Relaxed surfaces of MoReP2 (Pmc21)

Miller indices refer to the conventional cell with roughly a = 3.2 Å, b = 6.2 Å, c = 5.7 Å. A slab's termination, or an adsorbate's site, needn't be the most stable one. Unless it was free, the lattice is the bulk crystal's, which may come from another functional.

A (011) slab (4 Mo, 8 P and 4 Re atoms), relaxed in r2SCAN with the first 8 atoms held:
16
Lattice="3.1708 0 0 0 8.4463 0 0 0 21.9674" pbc="T T F"
Mo 0 6.701 9.64
Re 1.585 2.594 9.735
P 0 0.715 9.891
P 0 4.315 10.467
P 1.585 6.37 11.5
P 1.585 1.585 12.02
Mo 0 8.151 12.205
Re 1.585 4.013 12.328
P 1.585 2.36 7.364
P 1.585 6.148 7.8
Mo 0 4.153 8.019
Re 1.585 0.06 8.289
Mo 0 2.13 13.747
Re 1.585 6.529 13.838
P 0 4.547 14.139
P 0 8.16 14.65

A (011) slab (4 Mo, 8 P and 4 Re atoms), relaxed in r2SCAN with the first 8 atoms held:
16
Lattice="3.1708 0 0 0 8.4463 0 0 0 21.9674" pbc="T T F"
P 1.585 2.36 6.114
P 1.585 6.148 6.55
Mo 0 4.153 6.769
Re 1.585 0.06 7.039
Mo 0 6.701 8.39
Re 1.585 2.594 8.485
P 0 0.715 8.641
P 0 4.315 9.217
P 1.585 6.391 10.285
P 1.585 1.642 10.902
Mo 0 8.121 10.95
Re 1.585 4.053 11.126
Mo 0 2.168 12.575
Re 1.585 6.562 12.62
P 0 4.581 12.924
P 0 8.195 13.406

A (011) slab (4 Mo, 8 P and 4 Re atoms), relaxed in r2SCAN with the first 8 atoms held:
16
Lattice="3.1708 0 0 0 8.4463 0 0 0 21.9674" pbc="T T F"
P 0 8.16 6.067
P 0 4.547 6.578
Re 1.585 6.529 6.88
Mo 0 2.13 6.971
Re 1.585 4.013 8.389
Mo 0 8.151 8.512
P 1.585 1.585 8.697
P 1.585 6.37 9.217
P 0 4.295 10.305
P 0 0.688 10.867
Re 1.585 2.617 10.962
Mo 0 6.664 11.157
Re 1.585 0.045 12.446
Mo 0 4.122 12.737
P 1.585 6.119 12.963
P 1.585 2.337 13.346

A (011) slab with H2O added as an adsorbate (2 H, 8 Mo, 1 O, 16 P and 8 Re atoms), relaxed in r2SCAN with the first 16 atoms held:
35
Lattice="6.3416 0 0 0 8.4463 0 0 0 21.9674" pbc="T T F"
P 1.585 2.36 6.114
P 4.756 2.36 6.114
P 1.585 6.148 6.55
P 4.756 6.148 6.55
Mo 0 4.153 6.769
Mo 3.171 4.153 6.769
Re 1.585 0.06 7.039
Re 4.756 0.06 7.039
Mo 0 6.701 8.39
Mo 3.171 6.701 8.39
Re 1.585 2.594 8.485
Re 4.756 2.594 8.485
P 0 0.715 8.641
P 3.171 0.715 8.641
P 0 4.315 9.217
P 3.171 4.315 9.217
P 1.585 6.398 10.284
P 4.756 6.397 10.272
P 4.756 1.653 10.878
P 1.585 1.629 10.956
Mo 3.179 8.133 10.953
Mo 6.334 8.133 10.953
Re 1.585 4.013 11.144
Re 4.756 4.089 11.109
Mo 3.262 2.175 12.622
Mo 6.25 2.175 12.622
Re 1.585 6.534 12.611
Re 4.756 6.571 12.607
P 0.011 4.599 12.904
P 3.159 4.599 12.904
P 0.033 8.161 13.405
P 3.137 8.161 13.405
O 4.756 2.262 14.448
H 4.756 1.476 15.017
H 4.756 3.074 14.976

A (011) slab with H2O added as an adsorbate (2 H, 8 Mo, 1 O, 16 P and 8 Re atoms), relaxed in r2SCAN with the first 16 atoms held:
35
Lattice="6.3416 0 0 0 8.4463 0 0 0 21.9674" pbc="T T F"
P 1.585 2.36 6.114
P 4.756 2.36 6.114
P 1.585 6.148 6.55
P 4.756 6.148 6.55
Mo 0 4.153 6.769
Mo 3.171 4.153 6.769
Re 1.585 0.06 7.039
Re 4.756 0.06 7.039
Mo 0 6.701 8.39
Mo 3.171 6.701 8.39
Re 1.585 2.594 8.485
Re 4.756 2.594 8.485
P 0 0.715 8.641
P 3.171 0.715 8.641
P 0 4.315 9.217
P 3.171 4.315 9.217
P 1.592 6.388 10.282
P 4.749 6.389 10.285
P 1.562 1.637 10.922
P 4.767 1.627 10.919
Mo 6.338 8.113 10.944
Mo 3.165 8.132 10.963
Re 1.648 4.038 11.116
Re 4.701 4.019 11.126
Mo 3.162 2.147 12.572
Re 1.68 6.533 12.609
Re 4.638 6.527 12.61
Mo 0.029 2.168 12.66
P 6.339 4.613 12.794
P 3.168 4.539 13.012
P 6.321 8.078 13.359
P 3.164 8.223 13.434
O 0.488 2.346 14.877
H 1.058 3.114 15.022
H 0.989 1.56 15.143

A (011) slab with H2O added as an adsorbate (2 H, 8 Mo, 1 O, 16 P and 8 Re atoms), relaxed in r2SCAN with the first 16 atoms held:
35
Lattice="6.3416 0 0 0 8.4463 0 0 0 21.9674" pbc="T T F"
P 0 8.16 6.067
P 3.171 8.16 6.067
P 0 4.547 6.578
P 3.171 4.547 6.578
Re 1.585 6.529 6.88
Re 4.756 6.529 6.88
Mo 0 2.13 6.971
Mo 3.171 2.13 6.971
Re 1.585 4.013 8.389
Re 4.756 4.013 8.389
Mo 0 8.151 8.512
Mo 3.171 8.151 8.512
P 1.585 1.585 8.697
P 4.756 1.585 8.697
P 1.585 6.37 9.217
P 4.756 6.37 9.217
P 0 4.279 10.312
P 3.171 4.314 10.301
P 0.004 0.71 10.852
P 3.164 0.67 10.87
Re 1.625 2.628 10.968
Re 4.716 2.621 10.97
Mo 6.333 6.672 11.125
Mo 3.177 6.645 11.177
Re 4.773 0.046 12.441
Re 1.564 0.054 12.443
Mo 6.299 4.149 12.729
Mo 3.2 4.108 12.821
P 1.554 6.126 12.924
P 4.795 6.14 12.985
P 1.544 2.345 13.337
P 4.799 2.309 13.343
O 3.187 4.398 15.129
H 3.905 5.023 15.302
H 3.467 3.559 15.515

A (011) slab with NH3 added as an adsorbate (3 H, 8 Mo, 1 N, 16 P and 8 Re atoms), relaxed in r2SCAN with the first 16 atoms held:
36
Lattice="6.3416 0 0 0 8.4463 0 0 0 21.9674" pbc="T T F"
P 1.585 2.36 6.114
P 4.756 2.36 6.114
P 1.585 6.148 6.55
P 4.756 6.148 6.55
Mo 0 4.153 6.769
Mo 3.171 4.153 6.769
Re 1.585 0.06 7.039
Re 4.756 0.06 7.039
Mo 0 6.701 8.39
Mo 3.171 6.701 8.39
Re 1.585 2.594 8.485
Re 4.756 2.594 8.485
P 0 0.715 8.641
P 3.171 0.715 8.641
P 0 4.315 9.217
P 3.171 4.315 9.217
P 1.594 6.387 10.283
P 4.746 6.389 10.283
P 1.56 1.634 10.928
P 4.771 1.623 10.919
Mo 6.338 8.11 10.944
Mo 3.163 8.133 10.965
Re 1.656 4.031 11.12
Re 4.689 4.013 11.119
Mo 3.168 2.138 12.575
Re 1.684 6.527 12.612
Re 4.634 6.519 12.607
Mo 0.03 2.171 12.675
P 6.333 4.611 12.776
P 3.171 4.531 13.017
P 6.318 8.068 13.355
P 3.169 8.219 13.437
N 0.405 2.361 14.907
H 0.938 3.196 15.127
H 0.896 1.549 15.266
H 5.845 2.423 15.371

A (011) slab with NH3 added as an adsorbate (3 H, 8 Mo, 1 N, 16 P and 8 Re atoms), relaxed in r2SCAN with the first 16 atoms held:
36
Lattice="6.3416 0 0 0 8.4463 0 0 0 21.9674" pbc="T T F"
P 0 8.16 6.067
P 3.171 8.16 6.067
P 0 4.547 6.578
P 3.171 4.547 6.578
Re 1.585 6.529 6.88
Re 4.756 6.529 6.88
Mo 0 2.13 6.971
Mo 3.171 2.13 6.971
Re 1.585 4.013 8.389
Re 4.756 4.013 8.389
Mo 0 8.151 8.512
Mo 3.171 8.151 8.512
P 1.585 1.585 8.697
P 4.756 1.585 8.697
P 1.585 6.37 9.217
P 4.756 6.37 9.217
P 0 4.317 10.297
P 3.171 4.274 10.312
P 3.172 0.713 10.852
P 6.341 0.666 10.874
Re 1.538 2.624 10.969
Re 4.804 2.625 10.969
Mo 3.171 6.674 11.119
Mo 0 6.643 11.182
Re 1.608 0.055 12.445
Re 4.733 0.055 12.446
Mo 3.169 4.157 12.722
Mo 0.002 4.11 12.842
P 1.626 6.139 12.955
P 4.717 6.138 12.953
P 1.632 2.331 13.339
P 4.71 2.333 13.339
N 6.34 4.359 15.117
H 5.495 4.841 15.406
H 0.795 4.92 15.4
H 0.044 3.467 15.594

A (011) slab with NH3 added as an adsorbate (3 H, 8 Mo, 1 N, 16 P and 8 Re atoms), relaxed in r2SCAN with the first 16 atoms held:
36
Lattice="6.3416 0 0 0 8.4463 0 0 0 21.9674" pbc="T T F"
P 1.585 2.36 6.114
P 4.756 2.36 6.114
P 1.585 6.148 6.55
P 4.756 6.148 6.55
Mo 0 4.153 6.769
Mo 3.171 4.153 6.769
Re 1.585 0.06 7.039
Re 4.756 0.06 7.039
Mo 0 6.701 8.39
Mo 3.171 6.701 8.39
Re 1.585 2.594 8.485
Re 4.756 2.594 8.485
P 0 0.715 8.641
P 3.171 0.715 8.641
P 0 4.315 9.217
P 3.171 4.315 9.217
P 1.586 6.373 10.295
P 4.756 6.418 10.304
P 4.757 1.63 10.902
P 1.584 1.655 10.913
Mo 0.039 8.116 10.965
Mo 3.131 8.118 10.966
Re 4.753 4.047 11.081
Re 1.587 4.068 11.14
Mo 3.186 2.196 12.568
Mo 6.325 2.196 12.568
Re 4.751 6.564 12.647
Re 1.586 6.596 12.751
P 3.231 4.594 12.892
P 6.283 4.595 12.884
P 3.226 8.265 13.389
P 6.282 8.263 13.386
N 1.585 6.214 14.964
H 0.77 5.664 15.221
H 2.417 5.693 15.227
H 1.567 7.083 15.486
